Relaxed structures: Fm-3m Ag(110) on C2/m Ga2O3(100)

6 cells of Ag(110) on 4 of Ga2O3(100), with [1-10] along [001]; the film is strained by +0.6% and −0.7% in the plane and +0.4% along its normal. The learned potential PET-MAD placed the film on the substrate, for up to three pairs of terminations. DFT then relaxed up to 6 Å on each side of the interface, with the rest of the substrate held and the rest of the film rigid, and the same atoms of each slab alone.

The interface (Ag48Ga64O96), relaxed in r2SCAN+rVV10:
208
Lattice="0 5.807 0 -12.1587 0 0 0 0 48" pbc="T T F"
O -10.641 1.219 6.917
O -7.601 1.219 6.917
O -4.562 1.219 6.917
O -1.522 1.219 6.917
O -10.639 4.522 6.936
O -7.599 4.522 6.936
O -4.56 4.522 6.936
O -1.52 4.522 6.936
Ga -9.121 5.777 7.194
Ga -6.081 5.777 7.194
Ga -3.042 5.777 7.194
Ga -0.002 5.777 7.194
Ga -10.639 2.866 7.795
Ga -7.6 2.866 7.795
Ga -4.56 2.866 7.795
Ga -1.52 2.866 7.795
O -9.12 2.854 8.857
O -6.08 2.854 8.857
O -3.04 2.854 8.857
O 0 2.854 8.857
O -9.119 5.8 9.085
O -6.079 5.8 9.085
O -3.04 5.8 9.085
O 0 5.8 9.085
Ga -10.639 5.769 10.099
Ga -7.599 5.769 10.099
Ga -4.559 5.769 10.099
Ga -1.52 5.769 10.099
Ga -9.121 2.958 10.805
Ga -6.081 2.958 10.805
Ga -3.042 2.958 10.805
Ga -0.002 2.958 10.805
O -10.641 4.153 10.94
O -7.601 4.153 10.94
O -4.561 4.153 10.94
O -1.522 4.153 10.94
O -10.64 1.573 11.01
O -7.6 1.573 11.01
O -4.561 1.573 11.01
O -1.521 1.573 11.01
O -9.119 2.749 12.829
O -6.079 2.749 12.829
O -3.04 2.749 12.829
O 0 2.749 12.829
O -9.119 0.141 12.917
O -6.079 0.141 12.917
O -3.04 0.141 12.917
O 0 0.141 12.917
Ga -10.639 1.353 12.997
Ga -7.599 1.353 12.997
Ga -4.559 1.353 12.997
Ga -1.52 1.353 12.997
Ga -9.119 4.341 13.805
Ga -6.079 4.341 13.805
Ga -3.04 4.341 13.805
Ga 0 4.341 13.805
O -10.639 4.299 14.843
O -7.599 4.299 14.843
O -4.559 4.299 14.843
O -1.52 4.299 14.843
O -10.639 1.485 14.927
O -7.599 1.485 14.927
O -4.559 1.485 14.927
O -1.52 1.485 14.927
Ga -9.119 1.442 15.966
Ga -6.079 1.442 15.966
Ga -3.04 1.442 15.966
Ga 0 1.442 15.966
Ga -10.639 4.431 16.774
Ga -7.599 4.431 16.774
Ga -4.559 4.431 16.774
Ga -1.52 4.431 16.774
O -9.119 3.035 16.942
O -6.079 3.035 16.942
O -3.04 3.035 16.942
O 0 3.035 16.942
O -9.119 5.643 16.854
O -6.079 5.643 16.854
O -3.04 5.643 16.854
O 0 5.643 16.854
O -10.639 4.206 18.77
O -7.599 4.206 18.77
O -4.559 4.206 18.77
O -1.52 4.206 18.77
O -10.639 1.599 18.858
O -7.599 1.599 18.858
O -4.559 1.599 18.858
O -1.52 1.599 18.858
Ga -9.119 2.811 18.938
Ga -6.079 2.811 18.938
Ga -3.04 2.811 18.938
Ga 0 2.811 18.938
Ga -10.639 5.799 19.746
Ga -7.599 5.799 19.746
Ga -4.559 5.799 19.746
Ga -1.52 5.799 19.746
O -9.119 5.756 20.785
O -6.079 5.756 20.785
O -3.04 5.756 20.785
O 0 5.756 20.785
O -9.119 2.943 20.869
O -6.079 2.943 20.869
O -3.04 2.943 20.869
O 0 2.943 20.869
Ga -10.639 2.9 21.907
Ga -7.599 2.9 21.907
Ga -4.559 2.9 21.907
Ga -1.52 2.9 21.907
Ga -9.119 0.081 22.715
Ga -6.079 0.081 22.715
Ga -3.04 0.081 22.715
Ga 0 0.081 22.715
O -10.639 1.293 22.795
O -7.599 1.293 22.795
O -4.559 1.293 22.795
O -1.52 1.293 22.795
O -10.639 4.492 22.883
O -7.599 4.492 22.883
O -4.559 4.492 22.883
O -1.52 4.492 22.883
O -9.118 5.664 24.707
O -6.079 5.663 24.706
O -3.041 5.664 24.707
O 0 5.665 24.709
O -9.119 3.072 24.78
O -6.079 3.073 24.778
O -3.039 3.071 24.78
O 0 3.07 24.785
Ga -10.641 4.272 24.886
Ga -7.601 4.272 24.879
Ga -4.558 4.272 24.879
Ga -1.518 4.272 24.886
Ga -9.123 1.461 25.639
Ga -6.079 1.462 25.632
Ga -3.036 1.461 25.639
Ga 0 1.461 25.65
O -10.635 1.432 26.673
O -7.598 1.434 26.663
O -4.561 1.433 26.663
O -1.523 1.433 26.673
O -10.636 4.381 26.827
O -7.598 4.38 26.823
O -4.561 4.38 26.822
O -1.522 4.381 26.827
Ga -9.118 4.366 27.872
Ga -6.079 4.365 27.862
Ga -3.041 4.366 27.872
Ga 0 4.367 27.881
Ga -10.66 1.456 28.581
Ga -7.616 1.456 28.56
Ga -4.543 1.456 28.56
Ga -1.498 1.456 28.581
O -9.109 0.181 28.797
O -6.079 0.188 28.79
O -3.049 0.181 28.797
O 0 0.181 28.787
O -9.109 2.734 28.778
O -6.079 2.728 28.774
O -3.049 2.734 28.778
O 0 2.734 28.765
Ag -10.12 0.008 31.129
Ag -2.048 0.008 31.13
Ag -10.12 2.915 31.126
Ag -2.049 2.915 31.127
Ag -6.084 0.001 31.197
Ag -6.084 2.922 31.192
Ag -0.005 1.463 32.428
Ag -0.005 4.365 32.449
Ag -8.117 1.463 32.488
Ag -4.051 1.463 32.489
Ag -8.121 4.365 32.507
Ag -4.048 4.365 32.507
Ag -10.155 0.012 33.946
Ag -2.013 0.012 33.946
Ag -10.155 2.915 33.946
Ag -2.013 2.915 33.946
Ag -6.084 0.013 33.971
Ag -6.084 2.914 33.969
Ag -8.12 1.464 35.392
Ag -4.048 1.464 35.392
Ag -0.005 1.464 35.386
Ag -8.119 4.367 35.398
Ag -4.049 4.367 35.398
Ag -0.005 4.367 35.394
Ag -10.137 0.012 36.825
Ag -6.084 0.012 36.825
Ag -2.031 0.012 36.825
Ag -10.137 2.916 36.825
Ag -6.084 2.916 36.825
Ag -2.031 2.916 36.825
Ag -8.111 1.467 38.253
Ag -4.059 1.467 38.253
Ag -0.006 1.467 38.253
Ag -8.111 4.37 38.253
Ag -4.059 4.37 38.253
Ag -0.006 4.37 38.253
Ag -10.139 0.013 39.753
Ag -6.087 0.013 39.753
Ag -2.034 0.013 39.753
Ag -10.139 2.916 39.753
Ag -6.087 2.916 39.753
Ag -2.034 2.916 39.753
Ag -8.115 1.464 41.083
Ag -4.062 1.464 41.083
Ag -0.009 1.464 41.083
Ag -8.115 4.368 41.083
Ag -4.062 4.368 41.083
Ag -0.009 4.368 41.083

The strained slab of Fm-3m Ag(110) alone (Ag48), relaxed in r2SCAN+rVV10:
48
Lattice="0 5.807 0 -12.1587 0 0 0 0 23.04" pbc="T T F"
Ag -10.142 0.014 6.535
Ag -6.089 0.013 6.535
Ag -2.028 0.014 6.535
Ag -10.142 2.916 6.535
Ag -6.087 2.917 6.536
Ag -2.03 2.918 6.535
Ag -8.113 1.466 7.866
Ag -4.058 1.465 7.863
Ag -0.005 1.467 7.871
Ag -8.114 4.368 7.866
Ag -4.057 4.371 7.863
Ag -0.004 4.369 7.87
Ag -10.137 0.017 9.371
Ag -6.083 0.016 9.366
Ag -2.033 0.015 9.369
Ag -10.134 2.92 9.372
Ag -6.083 2.921 9.367
Ag -2.033 2.921 9.37
Ag -8.107 1.467 10.794
Ag -4.058 1.465 10.793
Ag -0.005 1.466 10.795
Ag -8.107 4.372 10.793
Ag -4.058 4.369 10.795
Ag -0.004 4.368 10.794
Ag -10.135 0.013 12.247
Ag -6.082 0.013 12.247
Ag -2.03 0.013 12.247
Ag -10.135 2.917 12.247
Ag -6.082 2.917 12.247
Ag -2.03 2.917 12.247
Ag -8.11 1.467 13.675
Ag -4.057 1.467 13.675
Ag -0.004 1.467 13.675
Ag -8.11 4.371 13.675
Ag -4.057 4.371 13.675
Ag -0.004 4.371 13.675
Ag -10.138 0.014 15.175
Ag -6.085 0.014 15.175
Ag -2.032 0.014 15.175
Ag -10.138 2.917 15.175
Ag -6.085 2.917 15.175
Ag -2.032 2.917 15.175
Ag -8.113 1.465 16.505
Ag -4.06 1.465 16.505
Ag -0.007 1.465 16.505
Ag -8.113 4.368 16.505
Ag -4.06 4.368 16.505
Ag -0.007 4.368 16.505
